Relaxed surfaces of ZnPSe3 (R-3)

Miller indices refer to the conventional cell with roughly a = 6.2 Å, c = 19.5 Å. A slab's termination, or an adsorbate's site, needn't be the most stable one. Unless it was free, the lattice is the bulk crystal's, which may come from another functional.

A (0001) slab (4 P, 12 Se and 4 Zn atoms), relaxed in r2SCAN+rVV10:
20
Lattice="6.2122 0 0 -3.1061 5.3799 0 0 0 23.7387" pbc="T T F"
Se 0.998 1.789 6.819
Se -2.055 3.621 6.819
Se 1.057 5.35 6.819
P 3.106 1.793 7.395
Zn 0 0 8.512
Zn 0 3.587 8.496
P 3.106 1.793 9.617
Se -0.995 1.799 10.191
Se 2.045 3.618 10.191
Se -1.05 5.342 10.191
Se 1.05 1.831 13.548
Se -2.045 3.555 13.548
Se 0.995 5.374 13.548
P 0 0 14.122
Zn 3.106 1.793 15.226
Zn 0 3.587 15.242
P 0 0 16.344
Se 2.108 0.004 16.919
Se 5.155 1.824 16.919
Se 2.055 3.552 16.919

A (10-14) slab (6 P, 18 Se and 6 Zn atoms), relaxed in r2SCAN+rVV10:
30
Lattice="6.2122 0 0 0 9.6518 0 0 0 26.0448" pbc="T T F"
Se 1.73 2.161 6.81
Se 4.885 3.826 7.748
P 2.875 3.243 8.318
Zn 6.082 1.718 8.368
Se 4.295 0.126 9.058
Se 1.837 4.939 9.288
P 3.17 1.758 9.95
Se 5.143 6.25 10.528
Se 1.11 1.299 10.574
Zn 0.101 3.814 10.718
Se 4.186 2.786 11.635
Zn 3.071 5.188 11.712
Se 2.095 7.608 11.786
P 6.196 7.218 12.189
Se 5.114 8.965 12.976
Se 1.099 3.996 13.069
P 0.017 5.743 13.856
Se 4.117 5.354 14.259
Zn 3.141 7.773 14.333
Se 2.026 0.524 14.41
Zn 6.112 9.147 15.327
Se 5.102 2.011 15.47
Se 1.069 6.712 15.517
P 3.043 1.552 16.094
Se 4.375 8.023 16.756
Se 1.917 3.184 16.987
P 3.337 0.067 17.727
Zn 0.13 1.592 17.677
Se 1.327 9.136 18.296
Se 4.482 1.149 19.234

A (0001) slab (6 P, 18 Se and 6 Zn atoms), relaxed in r2SCAN+rVV10 with the first 10 atoms held:
30
Lattice="6.2122 0 0 -3.1061 5.3799 0 0 0 30.1963" pbc="T T F"
Se 1.033 1.832 13.428
Se -2.036 3.569 13.428
Se 1.003 5.358 13.428
P 0 0 13.999
Zn 3.106 1.793 15.064
Zn 0 3.587 15.132
P 0 0 16.197
Se 2.103 0.022 16.769
Se 5.142 1.81 16.769
Se 2.073 3.548 16.769
Se 0.998 1.789 6.7
Se -2.056 3.621 6.7
Se 1.058 5.35 6.7
P 3.106 1.793 7.277
Zn 0 0 8.393
Zn 0 3.587 8.376
P 3.106 1.793 9.498
Se -0.995 1.8 10.072
Se 2.045 3.618 10.072
Se -1.05 5.342 10.072
Se 4.156 0.038 20.124
Se 1.061 1.762 20.124
Se 4.101 3.58 20.124
P 0 3.587 20.698
Zn 0 0 21.803
Zn 3.106 1.793 21.82
P 0 3.587 22.919
Se 2.048 0.03 23.496
Se 5.162 1.759 23.496
Se 2.108 3.591 23.496
